Relaxed surfaces of Ru2O15Ba12 (C2/m)

Miller indices refer to the conventional cell with roughly a = 35.7 Å, b = 4.0 Å, c = 7.9 Å, beta = 96.3°. A slab's termination, or an adsorbate's site, needn't be the most stable one. Unless it was free, the lattice is the bulk crystal's, which may come from another functional.

A (100) slab with H added as an adsorbate (24 Ba, 1 H, 30 O and 4 Ru atoms, net moment 1 μB), relaxed in RPBE with the first 34 atoms held:
59
Lattice="8.0167 0 0 -4.0083 8.0888 0 0 0 31.044" pbc="T T F"
Ba 2.005 2.021 6.678
Ba 6.013 2.021 6.678
Ba -2.003 6.071 6.679
Ba 2.005 6.071 6.679
O -0.002 4.041 6.83
O 4.006 4.041 6.831
O -0.002 8.086 6.8
O 4.006 8.087 6.8
O 2.004 2.03 9.299
O 6.012 2.031 9.298
O -2.004 6.058 9.298
O 2.005 6.058 9.297
Ba 0 0 9.389
Ba 4.009 0.001 9.389
Ba 0 4.044 9.389
Ba 4.009 4.044 9.389
O 0 0 12.111
O 4.008 -0.001 12.111
Ba 2.004 1.956 12.284
Ba 6.013 1.957 12.284
O 0 4.044 12.268
O 4.008 4.044 12.268
Ba -2.004 6.132 12.284
Ba 2.004 6.132 12.284
Ru 0 0 14.272
O 2.004 0 14.272
Ru 4.008 0 14.272
O 6.013 0 14.272
O 0 2.059 14.272
O 4.009 2.059 14.272
Ru 0 4.044 14.272
Ru 4.008 4.044 14.272
O 0 6.03 14.272
O 4.008 6.03 14.272
Ba 1.996 1.971 16.172
Ba 6.021 1.972 16.172
Ba -2.013 6.118 16.172
Ba 2.013 6.117 16.172
O 0 4.045 16.338
O 4.008 4.045 16.355
O 0 -0.001 16.484
O 4.008 0.001 16.531
Ba 4.008 0 19.04
Ba -0.001 0.001 19.118
Ba 4.008 3.991 19.073
Ba 0 4.098 19.078
O 2.056 2.012 19.366
O 5.961 2.012 19.366
O -1.949 6.078 19.366
O 1.949 6.078 19.367
O 0 3.936 21.737
O 4.009 4.146 21.742
O 4.01 8.082 21.763
Ba 1.895 2.102 21.879
Ba 6.12 2.103 21.879
Ba -2.117 5.991 21.88
Ba 2.115 5.989 21.88
O 4.008 -0.001 22.266
H 4.005 0.001 23.24

A (100) slab (24 Ba, 30 O and 4 Ru atoms, net moment 0.7 μB), relaxed in RPBE with the first 34 atoms held:
58
Lattice="8.0167 0 0 -4.0083 8.0888 0 0 0 31.044" pbc="T T F"
Ba 2.005 2.021 6.678
Ba 6.013 2.021 6.678
Ba -2.003 6.071 6.679
Ba 2.005 6.071 6.679
O -0.002 4.041 6.83
O 4.006 4.041 6.831
O -0.002 8.086 6.8
O 4.006 8.087 6.8
O 2.004 2.03 9.299
O 6.012 2.031 9.298
O -2.004 6.058 9.298
O 2.005 6.058 9.297
Ba 0 0 9.389
Ba 4.009 0.001 9.389
Ba 0 4.044 9.389
Ba 4.009 4.044 9.389
O 0 0 12.111
O 4.008 -0.001 12.111
Ba 2.004 1.956 12.284
Ba 6.013 1.957 12.284
O 0 4.044 12.268
O 4.008 4.044 12.268
Ba -2.004 6.132 12.284
Ba 2.004 6.132 12.284
Ru 0 0 14.272
O 2.004 0 14.272
Ru 4.008 0 14.272
O 6.013 0 14.272
O 0 2.059 14.272
O 4.009 2.059 14.272
Ru 0 4.044 14.272
Ru 4.008 4.044 14.272
O 0 6.03 14.272
O 4.008 6.03 14.272
Ba 2.004 1.957 16.262
Ba 6.014 1.956 16.259
O 0 4.043 16.278
O 4.009 4.045 16.274
Ba -2.002 6.134 16.258
Ba 2.001 6.133 16.262
O 0.001 0.001 16.43
O 4.009 0 16.432
Ba 0.001 0.001 19.157
Ba 4.009 0.001 19.153
O 2.009 2.037 19.244
O 6.015 2.038 19.248
Ba -0.003 4.045 19.153
Ba 4.007 4.046 19.154
O 2.008 6.065 19.242
O -1.998 6.065 19.252
O -0.016 4.016 21.712
O 3.992 4.003 21.712
O -0.012 8.056 21.742
O 3.995 8.054 21.742
Ba 2.013 2.035 21.864
Ba 6.018 2.037 21.864
Ba -1.996 6.084 21.866
Ba 2.008 6.087 21.866

A (100) slab with CO added as an adsorbate (24 Ba, 1 C, 31 O and 4 Ru atoms, net moment 0.7 μB), relaxed in RPBE with the first 34 atoms held:
60
Lattice="8.0167 0 0 -4.0083 8.0888 0 0 0 31.044" pbc="T T F"
Ba 2.005 2.021 6.678
Ba 6.013 2.021 6.678
Ba -2.003 6.071 6.679
Ba 2.005 6.071 6.679
O -0.002 4.041 6.83
O 4.006 4.041 6.831
O -0.002 8.086 6.8
O 4.006 8.087 6.8
O 2.004 2.03 9.299
O 6.012 2.031 9.298
O -2.004 6.058 9.298
O 2.005 6.058 9.297
Ba 0 0 9.389
Ba 4.009 0.001 9.389
Ba 0 4.044 9.389
Ba 4.009 4.044 9.389
O 0 0 12.111
O 4.008 -0.001 12.111
Ba 2.004 1.956 12.284
Ba 6.013 1.957 12.284
O 0 4.044 12.268
O 4.008 4.044 12.268
Ba -2.004 6.132 12.284
Ba 2.004 6.132 12.284
Ru 0 0 14.272
O 2.004 0 14.272
Ru 4.008 0 14.272
O 6.013 0 14.272
O 0 2.059 14.272
O 4.009 2.059 14.272
Ru 0 4.044 14.272
Ru 4.008 4.044 14.272
O 0 6.03 14.272
O 4.008 6.03 14.272
Ba 1.994 1.96 16.251
Ba 6.024 1.956 16.267
O 0.003 4.041 16.278
O 4.005 4.046 16.273
Ba -2.01 6.127 16.257
Ba 2.012 6.132 16.265
O 0.006 0 16.432
O 4.003 -0.001 16.439
Ba 4.022 4.016 19.133
Ba 0.006 4.063 19.129
Ba 0.013 8.085 19.069
Ba 0.024 0.001 19.184
O 5.973 2.011 19.193
O -1.972 6.042 19.24
O 1.958 6.092 19.205
O 2.026 2.045 19.266
O 7.817 0.005 21.737
O -0.118 3.935 21.706
O 3.869 4.188 21.689
O -0.103 8.084 21.721
Ba -2.017 5.886 21.944
Ba 2.114 6.065 21.925
Ba 6.123 2.003 21.962
Ba 1.981 2.204 21.953
C -0.126 7.935 23.096
O 3.978 0.95 23.729

A (100) slab with CO added as an adsorbate (24 Ba, 1 C, 31 O and 4 Ru atoms, net moment 0.7 μB), relaxed in RPBE with the first 34 atoms held:
60
Lattice="8.0167 0 0 -4.0083 8.0888 0 0 0 31.044" pbc="T T F"
Ba 2.005 2.021 6.678
Ba 6.013 2.021 6.678
Ba -2.003 6.071 6.679
Ba 2.005 6.071 6.679
O -0.002 4.041 6.83
O 4.006 4.041 6.831
O -0.002 8.086 6.8
O 4.006 8.087 6.8
O 2.004 2.03 9.299
O 6.012 2.031 9.298
O -2.004 6.058 9.298
O 2.005 6.058 9.297
Ba 0 0 9.389
Ba 4.009 0.001 9.389
Ba 0 4.044 9.389
Ba 4.009 4.044 9.389
O 0 0 12.111
O 4.008 -0.001 12.111
Ba 2.004 1.956 12.284
Ba 6.013 1.957 12.284
O 0 4.044 12.268
O 4.008 4.044 12.268
Ba -2.004 6.132 12.284
Ba 2.004 6.132 12.284
Ru 0 0 14.272
O 2.004 0 14.272
Ru 4.008 0 14.272
O 6.013 0 14.272
O 0 2.059 14.272
O 4.009 2.059 14.272
Ru 0 4.044 14.272
Ru 4.008 4.044 14.272
O 0 6.03 14.272
O 4.008 6.03 14.272
Ba 2 1.966 16.262
Ba 6.017 1.964 16.264
O -0.001 4.043 16.278
O 4.007 4.047 16.283
Ba -2.013 6.125 16.261
Ba 2.012 6.125 16.265
O 0.001 0 16.422
O 4.007 0.001 16.442
Ba 0.003 0.003 19.147
Ba 4.006 0.001 19.08
O 2.039 2.022 19.25
O 5.978 2.028 19.236
Ba 4.007 4.004 19.175
Ba -0.006 4.088 19.175
O -1.966 6.066 19.249
O 1.971 6.068 19.236
O 4 0.007 21.735
O 7.977 0.013 21.683
O -0.008 3.926 21.748
O 4.004 4.18 21.747
Ba 6.134 2.046 21.948
Ba 2.122 6.045 21.944
Ba 1.886 2.06 21.97
Ba -2.118 6.027 21.972
C 4.163 0.005 23.11
O 3.065 0.002 23.755

A (100) slab (24 Ba, 30 O and 4 Ru atoms, net moment 0.7 μB), relaxed in RPBE with the first 34 atoms held:
58
Lattice="8.0167 0 0 -4.0083 8.0888 0 0 0 31.044" pbc="T T F"
Ba 2.005 2.021 6.678
Ba 6.013 2.021 6.678
Ba -2.003 6.071 6.679
Ba 2.005 6.071 6.679
O -0.002 4.041 6.83
O 4.006 4.041 6.831
O -0.002 8.086 6.8
O 4.006 8.087 6.8
O 2.004 2.03 9.299
O 6.012 2.031 9.298
O -2.004 6.058 9.298
O 2.005 6.058 9.297
Ba 0 0 9.389
Ba 4.009 0.001 9.389
Ba 0 4.044 9.389
Ba 4.009 4.044 9.389
O 0 0 12.111
O 4.008 -0.001 12.111
Ba 2.004 1.956 12.284
Ba 6.013 1.957 12.284
O 0 4.044 12.268
O 4.008 4.044 12.268
Ba -2.004 6.132 12.284
Ba 2.004 6.132 12.284
Ru 0 0 14.272
O 2.004 0 14.272
Ru 4.008 0 14.272
O 6.013 0 14.272
O 0 2.059 14.272
O 4.009 2.059 14.272
Ru 0 4.044 14.272
Ru 4.008 4.044 14.272
O 0 6.03 14.272
O 4.008 6.03 14.272
Ba 2.005 1.957 16.259
Ba 6.018 1.956 16.263
O 0.002 4.045 16.28
O 4.009 4.045 16.275
Ba -1.999 6.132 16.26
Ba 2.006 6.133 16.262
O 0.002 0.002 16.435
O 4.009 0 16.436
Ba 0.016 4.045 19.145
Ba 4.025 4.045 19.147
Ba 0.021 0.001 19.152
Ba 4.028 0.001 19.15
O 2.023 2.035 19.239
O 6.031 2.038 19.229
O -1.985 6.062 19.237
O 2.024 6.06 19.232
O 3.855 0.014 21.735
O 7.853 0.013 21.734
O -0.142 4.064 21.708
O 3.863 4.051 21.706
Ba 2.082 2.021 21.862
Ba 6.086 2.024 21.861
Ba -1.923 6.07 21.862
Ba 2.08 6.063 21.859
